Relaxed structures from a DFT study of the step SiH2* → SiH* + H* (bridging neighbouring atoms of two dimers in one row (Si and Ge)) on otherwise clean Si(001)-2×1

They can include metastable forms, forms that only their symmetry keeps from distorting, and reference structures, such as a clean host or a free molecule. Many lattices were held, and may come from another functional. Learned potentials proposed many of the starting structures, and made any amorphous part.

A slab (1 Ge, 34 H and 112 Si atoms), relaxed in r2SCAN+rVV10 with the first 64 atoms held:
147
Lattice="15.3748 0 0 0 15.3748 0 0 0 22" pbc="T T F"
H 1.922 0.789 4.75
H 5.766 0.789 4.75
H 9.609 0.789 4.75
H 13.453 0.789 4.75
H 1.922 3.055 4.75
H 5.766 3.055 4.75
H 9.609 3.055 4.75
H 13.453 3.055 4.75
H 1.922 4.633 4.75
H 5.766 4.633 4.75
H 9.609 4.633 4.75
H 13.453 4.633 4.75
H 1.922 6.899 4.75
H 5.766 6.899 4.75
H 9.609 6.899 4.75
H 13.453 6.899 4.75
H 1.922 8.476 4.75
H 5.766 8.476 4.75
H 9.609 8.476 4.75
H 13.453 8.476 4.75
H 1.922 10.742 4.75
H 5.766 10.742 4.75
H 9.609 10.742 4.75
H 13.453 10.742 4.75
H 1.922 12.32 4.75
H 5.766 12.32 4.75
H 9.609 12.32 4.75
H 13.453 12.32 4.75
H 1.922 14.586 4.75
H 5.766 14.586 4.75
H 9.609 14.586 4.75
H 13.453 14.586 4.75
Si 1.922 1.922 5.718
Si 5.766 1.922 5.718
Si 9.609 1.922 5.718
Si 13.453 1.922 5.718
Si 1.922 5.766 5.718
Si 5.766 5.766 5.718
Si 9.609 5.766 5.718
Si 13.453 5.766 5.718
Si 1.922 9.609 5.718
Si 5.766 9.609 5.718
Si 9.609 9.609 5.718
Si 13.453 9.609 5.718
Si 1.922 13.453 5.718
Si 5.766 13.453 5.718
Si 9.609 13.453 5.718
Si 13.453 13.453 5.718
Si 0 1.922 7.077
Si 3.844 1.922 7.077
Si 7.687 1.922 7.077
Si 11.531 1.922 7.077
Si 0 5.766 7.077
Si 3.844 5.766 7.077
Si 7.687 5.766 7.077
Si 11.531 5.766 7.077
Si 0 9.609 7.077
Si 3.844 9.609 7.077
Si 7.687 9.609 7.077
Si 11.531 9.609 7.077
Si 0 13.453 7.077
Si 3.844 13.453 7.077
Si 7.687 13.453 7.077
Si 11.531 13.453 7.077
Si 15.309 0.001 8.43
Si 3.903 3.845 8.435
Si 7.667 3.846 8.442
Si 15.344 3.844 8.439
Si 3.859 7.68 8.424
Si 7.64 7.686 8.429
Si 11.573 7.673 8.415
Si 15.324 7.683 8.425
Si 3.901 11.54 8.419
Si 7.67 11.536 8.427
Si 11.603 11.543 8.419
Si 15.364 11.533 8.431
Si 3.866 15.372 8.442
Si 7.63 15.37 8.443
Si 11.564 3.852 8.454
Si 11.527 15.368 8.451
Si 1.889 0.002 9.688
Si 1.944 3.843 9.687
Si 9.607 3.868 9.743
Si 1.899 7.687 9.688
Si 9.617 7.66 9.66
Si 1.956 11.533 9.687
Si 9.65 11.567 9.664
Si 9.564 15.347 9.743
Si 13.42 0.004 9.885
Si 5.791 3.845 9.898
Si 13.463 3.847 9.901
Si 5.736 7.672 9.863
Si 13.444 7.673 9.876
Si 13.486 11.534 9.878
Si 5.779 11.555 9.864
Si 5.746 15.367 9.908
Si 9.713 9.613 10.879
Si 1.914 1.923 11.014
Si 9.587 1.92 11.035
Si 1.914 5.764 11.012
Si 1.946 9.61 11.011
Si 1.917 13.455 11.013
Si 9.59 5.807 11.084
Si 9.544 13.414 11.092
Si 5.744 9.612 11.209
Si 5.759 1.922 11.308
Si 13.44 1.919 11.305
Si 5.757 5.773 11.308
Si 13.437 5.769 11.314
Si 13.502 9.602 11.258
Si 5.772 13.443 11.331
Si 13.461 13.454 11.286
Si 7.857 9.607 12.217
Si 3.727 5.656 12.544
Si 0.101 5.875 12.549
Si 0.13 9.498 12.537
Si 11.473 9.598 12.457
Si 3.766 9.718 12.544
Si 3.729 13.347 12.548
Si 11.437 13.399 12.543
Si 0.098 1.817 12.55
Si 7.779 1.82 12.573
Si 3.727 2.03 12.55
Si 11.407 2.011 12.557
Si 11.402 5.715 12.576
Si 7.748 5.879 12.633
Si 0.105 13.56 12.551
Si 7.768 13.468 12.66
Si 2.847 0 13.286
Si 10.492 0.003 13.308
Si 0.983 3.845 13.285
Si 8.677 3.844 13.324
Si 2.866 7.693 13.275
Si 0.995 11.53 13.278
Si 10.806 7.714 13.653
Si 8.423 7.902 13.729
Si 10.786 11.464 13.681
Ge 8.346 11.357 13.788
Si 0.621 0.001 14.007
Si 3.208 3.845 14.009
Si 10.896 3.85 13.963
Si 0.642 7.69 14.003
Si 3.221 11.53 14.002
Si 8.282 15.364 14.009
H 6.128 9.531 15.191
Si 7.618 9.544 15.278
H 8.01 9.528 16.715

A slab (1 Ge, 34 H and 112 Si atoms), relaxed in rev-vdW-DF2 with the first 64 atoms held:
147
Lattice="15.3748 0 0 0 15.3748 0 0 0 22" pbc="T T F"
H 1.922 0.789 4.75
H 5.766 0.789 4.75
H 9.609 0.789 4.75
H 13.453 0.789 4.75
H 1.922 3.055 4.75
H 5.766 3.055 4.75
H 9.609 3.055 4.75
H 13.453 3.055 4.75
H 1.922 4.633 4.75
H 5.766 4.633 4.75
H 9.609 4.633 4.75
H 13.453 4.633 4.75
H 1.922 6.899 4.75
H 5.766 6.899 4.75
H 9.609 6.899 4.75
H 13.453 6.899 4.75
H 1.922 8.476 4.75
H 5.766 8.476 4.75
H 9.609 8.476 4.75
H 13.453 8.476 4.75
H 1.922 10.742 4.75
H 5.766 10.742 4.75
H 9.609 10.742 4.75
H 13.453 10.742 4.75
H 1.922 12.32 4.75
H 5.766 12.32 4.75
H 9.609 12.32 4.75
H 13.453 12.32 4.75
H 1.922 14.586 4.75
H 5.766 14.586 4.75
H 9.609 14.586 4.75
H 13.453 14.586 4.75
Si 1.922 1.922 5.718
Si 5.766 1.922 5.718
Si 9.609 1.922 5.718
Si 13.453 1.922 5.718
Si 1.922 5.766 5.718
Si 5.766 5.766 5.718
Si 9.609 5.766 5.718
Si 13.453 5.766 5.718
Si 1.922 9.609 5.718
Si 5.766 9.609 5.718
Si 9.609 9.609 5.718
Si 13.453 9.609 5.718
Si 1.922 13.453 5.718
Si 5.766 13.453 5.718
Si 9.609 13.453 5.718
Si 13.453 13.453 5.718
Si 0 1.922 7.077
Si 3.844 1.922 7.077
Si 7.687 1.922 7.077
Si 11.531 1.922 7.077
Si 0 5.766 7.077
Si 3.844 5.766 7.077
Si 7.687 5.766 7.077
Si 11.531 5.766 7.077
Si 0 9.609 7.077
Si 3.844 9.609 7.077
Si 7.687 9.609 7.077
Si 11.531 9.609 7.077
Si 0 13.453 7.077
Si 3.844 13.453 7.077
Si 7.687 13.453 7.077
Si 11.531 13.453 7.077
Si 15.31 0.001 8.442
Si 3.902 3.845 8.447
Si 15.344 3.844 8.449
Si 3.859 7.68 8.434
Si 7.642 7.687 8.443
Si 11.575 7.673 8.427
Si 15.325 7.683 8.438
Si 3.9 11.54 8.431
Si 7.673 11.535 8.441
Si 11.606 11.544 8.431
Si 15.366 11.533 8.443
Si 7.666 3.846 8.451
Si 11.564 3.852 8.466
Si 3.865 15.372 8.453
Si 7.629 15.37 8.455
Si 11.525 15.367 8.461
Si 1.891 0.002 9.712
Si 1.942 3.843 9.712
Si 1.901 7.687 9.713
Si 9.621 7.66 9.688
Si 1.956 11.533 9.713
Si 9.655 11.572 9.69
Si 9.606 3.867 9.766
Si 9.564 15.347 9.766
Si 13.419 0.004 9.902
Si 5.791 3.843 9.914
Si 13.464 3.846 9.918
Si 5.735 7.671 9.881
Si 13.444 7.672 9.895
Si 13.489 11.535 9.896
Si 5.78 11.556 9.882
Si 5.744 15.367 9.925
Si 9.718 9.616 10.92
Si 1.912 5.764 11.048
Si 1.949 9.61 11.049
Si 1.916 13.455 11.05
Si 1.913 1.922 11.05
Si 9.588 1.92 11.068
Si 9.584 5.807 11.12
Si 9.54 13.415 11.13
Si 5.738 9.613 11.234
Si 5.759 1.923 11.332
Si 13.442 1.918 11.328
Si 5.753 5.77 11.33
Si 13.437 5.767 11.338
Si 13.506 9.602 11.284
Si 13.464 13.455 11.31
Si 5.772 13.444 11.355
Si 7.849 9.61 12.252
Si 11.486 9.6 12.509
Si 0.092 1.806 12.593
Si 7.774 1.806 12.613
Si 3.733 2.038 12.593
Si 11.414 2.018 12.596
Si 3.73 5.645 12.587
Si 11.407 5.697 12.613
Si 0.095 5.884 12.593
Si 0.127 9.489 12.58
Si 3.772 9.726 12.592
Si 3.735 13.338 12.59
Si 11.445 13.396 12.583
Si 0.099 13.569 12.595
Si 7.735 5.874 12.674
Si 7.76 13.484 12.703
Si 2.845 -0.001 13.33
Si 0.982 3.844 13.328
Si 2.866 7.691 13.323
Si 0.997 11.53 13.323
Si 10.489 0.005 13.351
Si 8.684 3.835 13.364
Si 10.812 7.703 13.694
Si 8.417 7.9 13.77
Ge 8.338 11.362 13.84
Si 10.804 11.467 13.761
Si 0.603 0.001 14.096
Si 3.224 3.843 14.096
Si 10.921 3.846 14.052
Si 0.624 7.69 14.091
Si 3.239 11.531 14.091
Si 8.262 15.366 14.106
H 6.1 9.515 15.247
Si 7.601 9.532 15.341
H 7.988 9.508 16.792

A slab (1 Ge, 34 H and 112 Si atoms), relaxed in PBEsol with the first 64 atoms held:
147
Lattice="15.3748 0 0 0 15.3748 0 0 0 22" pbc="T T F"
H 1.922 0.789 4.75
H 5.766 0.789 4.75
H 9.609 0.789 4.75
H 13.453 0.789 4.75
H 1.922 3.055 4.75
H 5.766 3.055 4.75
H 9.609 3.055 4.75
H 13.453 3.055 4.75
H 1.922 4.633 4.75
H 5.766 4.633 4.75
H 9.609 4.633 4.75
H 13.453 4.633 4.75
H 1.922 6.899 4.75
H 5.766 6.899 4.75
H 9.609 6.899 4.75
H 13.453 6.899 4.75
H 1.922 8.476 4.75
H 5.766 8.476 4.75
H 9.609 8.476 4.75
H 13.453 8.476 4.75
H 1.922 10.742 4.75
H 5.766 10.742 4.75
H 9.609 10.742 4.75
H 13.453 10.742 4.75
H 1.922 12.32 4.75
H 5.766 12.32 4.75
H 9.609 12.32 4.75
H 13.453 12.32 4.75
H 1.922 14.586 4.75
H 5.766 14.586 4.75
H 9.609 14.586 4.75
H 13.453 14.586 4.75
Si 1.922 1.922 5.718
Si 5.766 1.922 5.718
Si 9.609 1.922 5.718
Si 13.453 1.922 5.718
Si 1.922 5.766 5.718
Si 5.766 5.766 5.718
Si 9.609 5.766 5.718
Si 13.453 5.766 5.718
Si 1.922 9.609 5.718
Si 5.766 9.609 5.718
Si 9.609 9.609 5.718
Si 13.453 9.609 5.718
Si 1.922 13.453 5.718
Si 5.766 13.453 5.718
Si 9.609 13.453 5.718
Si 13.453 13.453 5.718
Si 0 1.922 7.077
Si 3.844 1.922 7.077
Si 7.687 1.922 7.077
Si 11.531 1.922 7.077
Si 0 5.766 7.077
Si 3.844 5.766 7.077
Si 7.687 5.766 7.077
Si 11.531 5.766 7.077
Si 0 9.609 7.077
Si 3.844 9.609 7.077
Si 7.687 9.609 7.077
Si 11.531 9.609 7.077
Si 0 13.453 7.077
Si 3.844 13.453 7.077
Si 7.687 13.453 7.077
Si 11.531 13.453 7.077
Si 15.305 0 8.429
Si 3.907 3.845 8.434
Si 7.666 3.847 8.438
Si 15.345 3.844 8.436
Si 3.857 7.68 8.421
Si 7.639 7.688 8.433
Si 11.574 7.674 8.414
Si 15.32 7.683 8.425
Si 3.906 11.541 8.418
Si 7.675 11.534 8.429
Si 11.609 11.543 8.421
Si 15.367 11.533 8.429
Si 3.866 15.372 8.44
Si 7.625 15.37 8.443
Si 11.524 15.367 8.449
Si 11.565 3.852 8.456
Si 1.888 0.001 9.686
Si 1.945 3.842 9.686
Si 9.605 3.872 9.746
Si 1.898 7.687 9.687
Si 9.62 7.666 9.666
Si 1.959 11.535 9.687
Si 9.656 11.577 9.671
Si 9.561 15.344 9.743
Si 13.416 0.003 9.88
Si 5.794 3.843 9.892
Si 13.468 3.844 9.897
Si 5.731 7.668 9.86
Si 13.441 7.672 9.874
Si 13.493 11.537 9.877
Si 5.783 11.559 9.862
Si 5.741 15.364 9.907
Si 9.716 9.619 10.892
Si 1.913 1.922 11.016
Si 9.584 1.921 11.031
Si 1.913 5.764 11.013
Si 1.949 9.611 11.013
Si 1.919 13.456 11.017
Si 9.58 5.815 11.092
Si 9.547 13.419 11.106
Si 5.726 9.614 11.196
Si 13.517 9.602 11.25
Si 5.758 1.922 11.297
Si 13.443 1.916 11.294
Si 5.751 5.768 11.297
Si 13.442 5.766 11.303
Si 5.777 13.443 11.33
Si 13.472 13.457 11.279
Si 7.835 9.616 12.201
Si 0.094 1.794 12.546
Si 3.732 2.046 12.544
Si 11.411 2.02 12.541
Si 3.729 5.635 12.54
Si 0.099 5.891 12.545
Si 0.134 9.48 12.537
Si 11.497 9.61 12.461
Si 3.765 9.735 12.544
Si 3.735 13.329 12.545
Si 11.455 13.393 12.542
Si 7.773 1.792 12.563
Si 11.412 5.669 12.563
Si 7.731 5.877 12.629
Si 0.107 13.579 12.553
Si 7.768 13.49 12.664
Si 2.837 -0.001 13.235
Si 10.476 0 13.249
Si 0.992 3.841 13.228
Si 2.856 7.69 13.225
Si 1.009 11.531 13.231
Si 8.688 3.83 13.258
Si 10.778 7.694 13.547
Si 8.415 7.903 13.704
Si 10.792 11.469 13.692
Ge 8.354 11.368 13.763
Si 0.628 0.003 14.035
Si 3.201 3.842 14.027
Si 10.893 3.833 13.987
Si 0.648 7.687 14.025
Si 3.219 11.53 14.026
Si 8.284 15.367 14.046
H 6.137 9.538 15.143
Si 7.64 9.554 15.256
H 8.006 9.53 16.717

A slab (1 Ge, 34 H and 112 Si atoms), relaxed in r2SCAN+rVV10 with the first 64 atoms held:
147
Lattice="15.3748 0 0 0 15.3748 0 0 0 20" pbc="T T F"
H 1.922 0.789 4.75
H 5.766 0.789 4.75
H 9.609 0.789 4.75
H 13.453 0.789 4.75
H 1.922 3.055 4.75
H 5.766 3.055 4.75
H 9.609 3.055 4.75
H 13.453 3.055 4.75
H 1.922 4.633 4.75
H 5.766 4.633 4.75
H 9.609 4.633 4.75
H 13.453 4.633 4.75
H 1.922 6.899 4.75
H 5.766 6.899 4.75
H 9.609 6.899 4.75
H 13.453 6.899 4.75
H 1.922 8.476 4.75
H 5.766 8.476 4.75
H 9.609 8.476 4.75
H 13.453 8.476 4.75
H 1.922 10.742 4.75
H 5.766 10.742 4.75
H 9.609 10.742 4.75
H 13.453 10.742 4.75
H 1.922 12.32 4.75
H 5.766 12.32 4.75
H 9.609 12.32 4.75
H 13.453 12.32 4.75
H 1.922 14.586 4.75
H 5.766 14.586 4.75
H 9.609 14.586 4.75
H 13.453 14.586 4.75
Si 1.922 1.922 5.718
Si 5.766 1.922 5.718
Si 9.609 1.922 5.718
Si 13.453 1.922 5.718
Si 1.922 5.766 5.718
Si 5.766 5.766 5.718
Si 9.609 5.766 5.718
Si 13.453 5.766 5.718
Si 1.922 9.609 5.718
Si 5.766 9.609 5.718
Si 9.609 9.609 5.718
Si 13.453 9.609 5.718
Si 1.922 13.453 5.718
Si 5.766 13.453 5.718
Si 9.609 13.453 5.718
Si 13.453 13.453 5.718
Si 0 1.922 7.077
Si 3.844 1.922 7.077
Si 7.687 1.922 7.077
Si 11.531 1.922 7.077
Si 0 5.766 7.077
Si 3.844 5.766 7.077
Si 7.687 5.766 7.077
Si 11.531 5.766 7.077
Si 0 9.609 7.077
Si 3.844 9.609 7.077
Si 7.687 9.609 7.077
Si 11.531 9.609 7.077
Si 0 13.453 7.077
Si 3.844 13.453 7.077
Si 7.687 13.453 7.077
Si 11.531 13.453 7.077
Si 15.311 0.001 8.43
Si 3.903 3.843 8.431
Si 7.67 3.846 8.437
Si 11.576 3.85 8.445
Si 15.35 3.844 8.435
Si 3.85 7.681 8.421
Si 7.641 7.689 8.43
Si 11.561 7.683 8.427
Si 15.315 7.685 8.426
Si 3.899 11.538 8.418
Si 7.678 11.533 8.432
Si 11.598 11.534 8.431
Si 15.36 11.533 8.43
Si 3.867 15.372 8.443
Si 7.633 15.371 8.441
Si 11.537 15.371 8.444
Si 1.891 0 9.689
Si 1.947 3.842 9.685
Si 9.618 3.863 9.722
Si 1.892 7.686 9.688
Si 9.601 7.698 9.69
Si 1.954 11.534 9.684
Si 9.644 11.555 9.694
Si 9.574 15.359 9.726
Si 13.426 0 9.886
Si 5.793 3.833 9.889
Si 13.472 3.845 9.893
Si 5.731 7.669 9.851
Si 13.437 7.683 9.884
Si 13.489 11.533 9.885
Si 5.782 11.552 9.859
Si 5.749 15.364 9.905
Si 1.92 1.923 11.013
Si 9.604 1.925 11.027
Si 1.915 5.763 11.011
Si 9.62 5.8 11.044
Si 1.936 9.612 11.007
Si 9.752 9.63 10.98
Si 1.923 13.452 11.015
Si 9.596 13.439 11.075
Si 5.713 9.606 11.201
Si 5.768 1.917 11.308
Si 13.448 1.92 11.297
Si 5.74 5.765 11.285
Si 13.444 5.765 11.3
Si 13.477 9.607 11.28
Si 5.776 13.437 11.324
Si 13.451 13.456 11.291
Si 7.806 9.568 12.269
Si 0.103 1.815 12.547
Si 3.734 2.026 12.548
Si 3.726 5.649 12.547
Si 0.102 5.871 12.546
Si 0.122 9.506 12.534
Si 3.75 9.719 12.545
Si 11.481 9.704 12.548
Si 0.103 13.557 12.546
Si 7.794 1.795 12.567
Si 11.419 2.005 12.551
Si 11.413 5.719 12.556
Si 7.756 5.806 12.559
Si 3.737 13.341 12.55
Si 11.447 13.313 12.57
Si 7.798 13.501 12.607
Si 0.987 3.843 13.283
Si 8.711 3.805 13.313
Si 2.863 7.688 13.272
Si 0.996 11.533 13.28
Si 10.555 15.337 13.284
Si 2.853 15.37 13.283
Si 8.528 7.752 13.65
Si 10.917 7.724 13.694
Ge 8.652 11.475 13.688
Si 3.213 3.838 14.012
Si 10.926 3.854 13.964
Si 0.641 7.692 13.992
Si 3.225 11.529 14.011
Si 0.629 15.373 14
Si 8.335 15.353 13.997
Si 11.081 11.492 14.068
H 6.098 9.566 14.646
Si 7.598 9.594 14.761
H 11.344 7.73 15.124

A slab (1 Ge, 34 H and 112 Si atoms), relaxed in rev-vdW-DF2 with the first 64 atoms held:
147
Lattice="15.3748 0 0 0 15.3748 0 0 0 20" pbc="T T F"
H 1.922 0.789 4.75
H 5.766 0.789 4.75
H 9.609 0.789 4.75
H 13.453 0.789 4.75
H 1.922 3.055 4.75
H 5.766 3.055 4.75
H 9.609 3.055 4.75
H 13.453 3.055 4.75
H 1.922 4.633 4.75
H 5.766 4.633 4.75
H 9.609 4.633 4.75
H 13.453 4.633 4.75
H 1.922 6.899 4.75
H 5.766 6.899 4.75
H 9.609 6.899 4.75
H 13.453 6.899 4.75
H 1.922 8.476 4.75
H 5.766 8.476 4.75
H 9.609 8.476 4.75
H 13.453 8.476 4.75
H 1.922 10.742 4.75
H 5.766 10.742 4.75
H 9.609 10.742 4.75
H 13.453 10.742 4.75
H 1.922 12.32 4.75
H 5.766 12.32 4.75
H 9.609 12.32 4.75
H 13.453 12.32 4.75
H 1.922 14.586 4.75
H 5.766 14.586 4.75
H 9.609 14.586 4.75
H 13.453 14.586 4.75
Si 1.922 1.922 5.718
Si 5.766 1.922 5.718
Si 9.609 1.922 5.718
Si 13.453 1.922 5.718
Si 1.922 5.766 5.718
Si 5.766 5.766 5.718
Si 9.609 5.766 5.718
Si 13.453 5.766 5.718
Si 1.922 9.609 5.718
Si 5.766 9.609 5.718
Si 9.609 9.609 5.718
Si 13.453 9.609 5.718
Si 1.922 13.453 5.718
Si 5.766 13.453 5.718
Si 9.609 13.453 5.718
Si 13.453 13.453 5.718
Si 0 1.922 7.077
Si 3.844 1.922 7.077
Si 7.687 1.922 7.077
Si 11.531 1.922 7.077
Si 0 5.766 7.077
Si 3.844 5.766 7.077
Si 7.687 5.766 7.077
Si 11.531 5.766 7.077
Si 0 9.609 7.077
Si 3.844 9.609 7.077
Si 7.687 9.609 7.077
Si 11.531 9.609 7.077
Si 0 13.453 7.077
Si 3.844 13.453 7.077
Si 7.687 13.453 7.077
Si 11.531 13.453 7.077
Si 15.311 0.001 8.441
Si 3.902 3.843 8.443
Si 7.669 3.845 8.446
Si 15.349 3.844 8.445
Si 3.849 7.681 8.432
Si 7.642 7.69 8.443
Si 11.561 7.683 8.438
Si 15.316 7.685 8.439
Si 3.898 11.538 8.431
Si 7.678 11.533 8.442
Si 11.599 11.535 8.442
Si 15.36 11.532 8.441
Si 11.576 3.849 8.456
Si 3.866 15.372 8.452
Si 7.634 15.371 8.454
Si 11.537 15.371 8.455
Si 1.892 -0.001 9.713
Si 1.944 3.842 9.71
Si 9.617 3.861 9.743
Si 1.893 7.687 9.714
Si 9.602 7.696 9.715
Si 1.952 11.534 9.709
Si 9.643 11.557 9.714
Si 9.577 15.359 9.751
Si 13.425 0 9.903
Si 5.792 3.832 9.905
Si 13.473 3.845 9.911
Si 5.731 7.67 9.87
Si 13.437 7.682 9.902
Si 13.49 11.534 9.903
Si 5.783 11.553 9.876
Si 5.747 15.365 9.922
Si 1.92 1.922 11.048
Si 1.915 5.763 11.048
Si 1.941 9.613 11.046
Si 9.762 9.632 11.012
Si 9.607 1.926 11.064
Si 9.62 5.796 11.077
Si 9.594 13.438 11.109
Si 1.922 13.452 11.052
Si 5.711 9.608 11.227
Si 5.769 1.917 11.333
Si 13.448 1.92 11.322
Si 5.737 5.765 11.307
Si 13.442 5.764 11.326
Si 13.479 9.606 11.304
Si 5.773 13.439 11.347
Si 13.449 13.457 11.315
Si 7.807 9.567 12.302
Si 0.097 1.806 12.588
Si 7.79 1.787 12.608
Si 3.739 2.036 12.59
Si 11.428 2.019 12.596
Si 3.731 5.641 12.59
Si 11.415 5.704 12.596
Si 7.749 5.798 12.596
Si 0.095 5.882 12.588
Si 0.118 9.497 12.576
Si 3.759 9.73 12.594
Si 11.49 9.714 12.593
Si 3.741 13.332 12.593
Si 11.451 13.307 12.61
Si 7.788 13.519 12.644
Si 0.096 13.567 12.587
Si 0.986 3.844 13.325
Si 2.864 7.689 13.316
Si 0.995 11.534 13.324
Si 10.552 15.343 13.326
Si 2.852 15.371 13.325
Si 8.724 3.799 13.36
Si 8.526 7.747 13.692
Si 10.927 7.721 13.733
Ge 8.654 11.481 13.722
Si 3.228 3.838 14.097
Si 10.958 3.856 14.065
Si 0.625 7.693 14.081
Si 3.24 11.532 14.101
Si 0.611 15.373 14.086
Si 8.317 15.356 14.087
Si 11.106 11.493 14.152
H 6.074 9.546 14.658
Si 7.584 9.589 14.832
H 11.355 7.724 15.176

A slab (1 Ge, 34 H and 112 Si atoms), relaxed in PBEsol with the first 64 atoms held:
147
Lattice="15.3748 0 0 0 15.3748 0 0 0 20" pbc="T T F"
H 1.922 0.789 4.75
H 5.766 0.789 4.75
H 9.609 0.789 4.75
H 13.453 0.789 4.75
H 1.922 3.055 4.75
H 5.766 3.055 4.75
H 9.609 3.055 4.75
H 13.453 3.055 4.75
H 1.922 4.633 4.75
H 5.766 4.633 4.75
H 9.609 4.633 4.75
H 13.453 4.633 4.75
H 1.922 6.899 4.75
H 5.766 6.899 4.75
H 9.609 6.899 4.75
H 13.453 6.899 4.75
H 1.922 8.476 4.75
H 5.766 8.476 4.75
H 9.609 8.476 4.75
H 13.453 8.476 4.75
H 1.922 10.742 4.75
H 5.766 10.742 4.75
H 9.609 10.742 4.75
H 13.453 10.742 4.75
H 1.922 12.32 4.75
H 5.766 12.32 4.75
H 9.609 12.32 4.75
H 13.453 12.32 4.75
H 1.922 14.586 4.75
H 5.766 14.586 4.75
H 9.609 14.586 4.75
H 13.453 14.586 4.75
Si 1.922 1.922 5.718
Si 5.766 1.922 5.718
Si 9.609 1.922 5.718
Si 13.453 1.922 5.718
Si 1.922 5.766 5.718
Si 5.766 5.766 5.718
Si 9.609 5.766 5.718
Si 13.453 5.766 5.718
Si 1.922 9.609 5.718
Si 5.766 9.609 5.718
Si 9.609 9.609 5.718
Si 13.453 9.609 5.718
Si 1.922 13.453 5.718
Si 5.766 13.453 5.718
Si 9.609 13.453 5.718
Si 13.453 13.453 5.718
Si 0 1.922 7.077
Si 3.844 1.922 7.077
Si 7.687 1.922 7.077
Si 11.531 1.922 7.077
Si 0 5.766 7.077
Si 3.844 5.766 7.077
Si 7.687 5.766 7.077
Si 11.531 5.766 7.077
Si 0 9.609 7.077
Si 3.844 9.609 7.077
Si 7.687 9.609 7.077
Si 11.531 9.609 7.077
Si 0 13.453 7.077
Si 3.844 13.453 7.077
Si 7.687 13.453 7.077
Si 11.531 13.453 7.077
Si 15.306 0 8.429
Si 3.907 3.843 8.431
Si 7.67 3.846 8.434
Si 11.579 3.85 8.445
Si 15.349 3.844 8.433
Si 3.846 7.681 8.419
Si 7.636 7.69 8.431
Si 11.559 7.683 8.426
Si 15.309 7.685 8.428
Si 3.903 11.538 8.417
Si 7.679 11.533 8.43
Si 11.604 11.534 8.43
Si 15.361 11.532 8.43
Si 3.867 15.372 8.441
Si 7.628 15.371 8.441
Si 11.537 15.371 8.442
Si 1.889 -0.001 9.687
Si 1.947 3.841 9.683
Si 9.618 3.867 9.723
Si 1.889 7.687 9.69
Si 9.599 7.698 9.69
Si 1.956 11.533 9.685
Si 9.647 11.559 9.69
Si 9.573 15.36 9.725
Si 5.725 7.667 9.848
Si 13.421 -0.001 9.885
Si 5.796 3.832 9.885
Si 13.475 3.846 9.892
Si 13.432 7.684 9.885
Si 13.493 11.533 9.887
Si 5.785 11.555 9.856
Si 5.745 15.363 9.903
Si 1.919 1.922 11.015
Si 9.605 1.927 11.028
Si 1.914 5.761 11.013
Si 1.942 9.612 11.015
Si 9.763 9.633 10.979
Si 1.923 13.451 11.018
Si 9.616 5.801 11.05
Si 9.6 13.442 11.077
Si 5.702 9.608 11.191
Si 5.767 1.917 11.301
Si 13.448 1.92 11.29
Si 5.733 5.764 11.276
Si 13.439 5.765 11.297
Si 13.479 9.606 11.279
Si 5.776 13.437 11.319
Si 13.451 13.456 11.287
Si 7.799 9.568 12.247
Si 0.098 1.796 12.543
Si 3.736 2.042 12.544
Si 11.424 2.024 12.546
Si 3.726 5.629 12.545
Si 0.096 5.887 12.542
Si 0.121 9.488 12.534
Si 3.741 13.323 12.549
Si 0.101 13.573 12.544
Si 7.79 1.776 12.56
Si 11.411 5.701 12.558
Si 7.744 5.804 12.552
Si 3.757 9.735 12.554
Si 11.485 9.718 12.553
Si 11.452 13.299 12.571
Si 7.797 13.521 12.6
Si 0.997 3.841 13.231
Si 2.85 7.686 13.223
Si 1.011 11.532 13.235
Si 10.541 15.339 13.23
Si 2.84 15.369 13.232
Si 8.733 3.797 13.258
Si 8.532 7.753 13.624
Ge 8.665 11.48 13.64
Si 10.917 7.722 13.676
Si 3.207 3.835 14.035
Si 10.933 3.852 13.996
Si 0.643 7.689 14.017
Si 3.225 11.531 14.041
Si 0.631 15.372 14.024
Si 8.338 15.355 14.02
Si 11.077 11.492 14.092
H 6.096 9.577 14.553
Si 7.609 9.602 14.747
H 11.322 7.729 15.128
